Relaxed structures from a DFT study of the reaction F* + H* → HF(g) (recombinative desorption) at the two atoms of one dimer (Ge-F and Ge-H) on otherwise clean Si(001)-2×1

They can include metastable forms and reference structures, such as a clean host or a free molecule. Learned potentials proposed many of the starting structures, and made any amorphous part.

A slab (FGe2H33Si110), relaxed in r2SCAN+rVV10 with the first 64 atoms held:
146
Lattice="15.3748 0 0 0 15.3748 0 0 0 22.5" pbc="T T F"
H 1.922 0.789 6
H 5.766 0.789 6
H 9.609 0.789 6
H 13.453 0.789 6
H 1.922 3.055 6
H 5.766 3.055 6
H 9.609 3.055 6
H 13.453 3.055 6
H 1.922 4.633 6
H 5.766 4.633 6
H 9.609 4.633 6
H 13.453 4.633 6
H 1.922 6.899 6
H 5.766 6.899 6
H 9.609 6.899 6
H 13.453 6.899 6
H 1.922 8.476 6
H 5.766 8.476 6
H 9.609 8.476 6
H 13.453 8.476 6
H 1.922 10.742 6
H 5.766 10.742 6
H 9.609 10.742 6
H 13.453 10.742 6
H 1.922 12.32 6
H 5.766 12.32 6
H 9.609 12.32 6
H 13.453 12.32 6
H 1.922 14.586 6
H 5.766 14.586 6
H 9.609 14.586 6
H 13.453 14.586 6
Si 1.922 1.922 6.968
Si 5.766 1.922 6.968
Si 9.609 1.922 6.968
Si 13.453 1.922 6.968
Si 1.922 5.766 6.968
Si 5.766 5.766 6.968
Si 9.609 5.766 6.968
Si 13.453 5.766 6.968
Si 1.922 9.609 6.968
Si 5.766 9.609 6.968
Si 9.609 9.609 6.968
Si 13.453 9.609 6.968
Si 1.922 13.453 6.968
Si 5.766 13.453 6.968
Si 9.609 13.453 6.968
Si 13.453 13.453 6.968
Si 0 1.922 8.327
Si 3.844 1.922 8.327
Si 7.687 1.922 8.327
Si 11.531 1.922 8.327
Si 0 5.766 8.327
Si 3.844 5.766 8.327
Si 7.687 5.766 8.327
Si 11.531 5.766 8.327
Si 0 9.609 8.327
Si 3.844 9.609 8.327
Si 7.687 9.609 8.327
Si 11.531 9.609 8.327
Si 0 13.453 8.327
Si 3.844 13.453 8.327
Si 7.687 13.453 8.327
Si 11.531 13.453 8.327
Si 3.909 0 9.681
Si 7.674 0 9.687
Si 11.597 0 9.681
Si 15.359 0 9.686
Si 3.861 3.842 9.682
Si 7.631 3.844 9.688
Si 11.545 3.842 9.687
Si 15.315 3.841 9.677
Si 3.908 7.687 9.683
Si 7.661 7.687 9.681
Si 11.585 7.687 9.683
Si 15.357 7.687 9.685
Si 3.861 11.533 9.682
Si 7.63 11.53 9.688
Si 11.545 11.532 9.687
Si 15.315 11.534 9.677
Si 1.955 0 10.94
Si 9.646 0 10.941
Si 1.892 3.843 10.937
Si 1.952 7.688 10.941
Si 9.626 7.687 10.937
Si 1.892 11.531 10.938
Si 9.584 3.849 10.96
Si 9.585 11.524 10.959
Si 5.794 0 11.142
Si 13.482 0 11.144
Si 5.735 3.84 11.137
Si 13.429 3.834 11.13
Si 5.79 7.688 11.147
Si 13.474 7.688 11.137
Si 5.735 11.534 11.137
Si 13.43 11.541 11.13
Si 1.921 1.922 12.265
Si 9.612 1.917 12.278
Si 1.921 5.764 12.265
Si 9.58 5.778 12.274
Si 1.921 9.611 12.267
Si 9.58 9.595 12.274
Si 1.922 13.452 12.266
Si 9.612 13.456 12.276
Si 5.762 1.92 12.55
Si 5.761 5.754 12.547
Si 13.469 5.754 12.53
Si 5.762 9.62 12.547
Si 13.469 9.621 12.53
Si 13.452 1.921 12.553
Si 5.763 13.455 12.55
Si 13.453 13.454 12.554
Si 3.734 1.816 13.804
Si 11.429 1.797 13.818
Si 0.107 2.03 13.803
Si 7.789 2.014 13.807
Si 7.787 5.649 13.79
Si 0.109 5.653 13.8
Si 11.436 5.781 13.759
Si 3.735 5.871 13.799
Si 3.736 9.505 13.801
Si 11.436 9.595 13.758
Si 0.108 9.722 13.802
Si 7.787 9.726 13.791
Si 0.108 13.345 13.803
Si 7.79 13.36 13.806
Si 3.735 13.56 13.804
Si 11.429 13.579 13.818
Si 0.992 0 14.537
Si 8.685 0 14.545
Si 2.848 3.845 14.538
Si 10.497 3.795 14.539
Si 0.988 7.688 14.529
Si 2.852 11.531 14.541
Si 10.496 11.581 14.538
Ge 8.308 7.687 14.948
Ge 10.802 7.688 15.062
Si 8.286 3.836 15.249
Si 8.286 11.54 15.25
Si 3.215 0 15.263
Si 10.911 0 15.289
Si 0.624 3.842 15.266
Si 3.209 7.688 15.254
Si 0.626 11.533 15.267
H 11.379 7.688 16.481
F 7.693 7.687 16.594

A slab (FGe2H33Si110), relaxed in r2SCAN+rVV10 with the first 64 atoms held:
146
Lattice="15.3748 0 0 0 15.3748 0 0 0 25" pbc="T T F"
H 1.922 0.789 6
H 5.766 0.789 6
H 9.609 0.789 6
H 13.453 0.789 6
H 1.922 3.055 6
H 5.766 3.055 6
H 9.609 3.055 6
H 13.453 3.055 6
H 1.922 4.633 6
H 5.766 4.633 6
H 9.609 4.633 6
H 13.453 4.633 6
H 1.922 6.899 6
H 5.766 6.899 6
H 9.609 6.899 6
H 13.453 6.899 6
H 1.922 8.476 6
H 5.766 8.476 6
H 9.609 8.476 6
H 13.453 8.476 6
H 1.922 10.742 6
H 5.766 10.742 6
H 9.609 10.742 6
H 13.453 10.742 6
H 1.922 12.32 6
H 5.766 12.32 6
H 9.609 12.32 6
H 13.453 12.32 6
H 1.922 14.586 6
H 5.766 14.586 6
H 9.609 14.586 6
H 13.453 14.586 6
Si 1.922 1.922 6.968
Si 5.766 1.922 6.968
Si 9.609 1.922 6.968
Si 13.453 1.922 6.968
Si 1.922 5.766 6.968
Si 5.766 5.766 6.968
Si 9.609 5.766 6.968
Si 13.453 5.766 6.968
Si 1.922 9.609 6.968
Si 5.766 9.609 6.968
Si 9.609 9.609 6.968
Si 13.453 9.609 6.968
Si 1.922 13.453 6.968
Si 5.766 13.453 6.968
Si 9.609 13.453 6.968
Si 13.453 13.453 6.968
Si 0 1.922 8.327
Si 3.844 1.922 8.327
Si 7.687 1.922 8.327
Si 11.531 1.922 8.327
Si 0 5.766 8.327
Si 3.844 5.766 8.327
Si 7.687 5.766 8.327
Si 11.531 5.766 8.327
Si 0 9.609 8.327
Si 3.844 9.609 8.327
Si 7.687 9.609 8.327
Si 11.531 9.609 8.327
Si 0 13.453 8.327
Si 3.844 13.453 8.327
Si 7.687 13.453 8.327
Si 11.531 13.453 8.327
Si 3.908 0 9.681
Si 7.674 0 9.686
Si 11.599 0 9.681
Si 15.36 0 9.687
Si 3.86 3.842 9.682
Si 7.63 3.845 9.688
Si 11.545 3.842 9.687
Si 15.315 3.841 9.678
Si 3.907 7.687 9.683
Si 7.662 7.687 9.681
Si 11.586 7.687 9.683
Si 15.357 7.687 9.686
Si 3.86 11.533 9.682
Si 7.63 11.53 9.688
Si 11.545 11.532 9.687
Si 15.315 11.534 9.678
Si 1.955 0 10.941
Si 9.647 0 10.94
Si 1.892 3.842 10.939
Si 1.952 7.688 10.942
Si 9.627 7.687 10.937
Si 1.892 11.532 10.939
Si 9.584 3.85 10.959
Si 9.584 11.524 10.959
Si 5.794 0 11.14
Si 13.482 0 11.145
Si 5.734 3.841 11.136
Si 13.43 3.833 11.131
Si 5.79 7.688 11.146
Si 13.475 7.688 11.138
Si 5.734 11.534 11.136
Si 13.43 11.542 11.131
Si 1.924 1.922 12.268
Si 9.612 1.917 12.277
Si 1.922 5.763 12.266
Si 9.58 5.778 12.273
Si 1.923 9.612 12.267
Si 9.58 9.596 12.274
Si 1.923 13.452 12.267
Si 9.612 13.456 12.276
Si 5.762 1.92 12.547
Si 5.761 5.755 12.546
Si 13.47 5.753 12.531
Si 5.761 9.62 12.546
Si 13.469 9.622 12.531
Si 5.762 13.455 12.548
Si 13.453 1.921 12.555
Si 13.453 13.454 12.556
Si 3.738 1.818 13.806
Si 11.428 1.796 13.819
Si 0.109 2.029 13.804
Si 7.788 2.014 13.804
Si 7.787 5.65 13.789
Si 0.109 5.652 13.802
Si 11.436 5.779 13.758
Si 3.736 5.871 13.802
Si 3.737 9.506 13.802
Si 11.436 9.596 13.759
Si 0.109 9.722 13.802
Si 7.787 9.725 13.79
Si 0.109 13.345 13.804
Si 7.788 13.36 13.803
Si 3.737 13.56 13.806
Si 11.427 13.579 13.819
Si 0.996 -0.001 14.536
Si 8.681 0 14.544
Si 2.852 3.846 14.543
Si 10.491 3.795 14.537
Si 0.989 7.687 14.528
Si 2.852 11.532 14.542
Si 10.49 11.581 14.537
Ge 8.309 7.687 14.948
Ge 10.803 7.687 15.061
Si 8.279 3.834 15.248
Si 8.278 11.54 15.248
Si 3.217 0.001 15.263
Si 10.906 0 15.289
Si 0.626 3.841 15.267
Si 3.209 7.689 15.254
Si 0.626 11.533 15.268
H 11.383 7.688 16.478
F 7.694 7.686 16.594
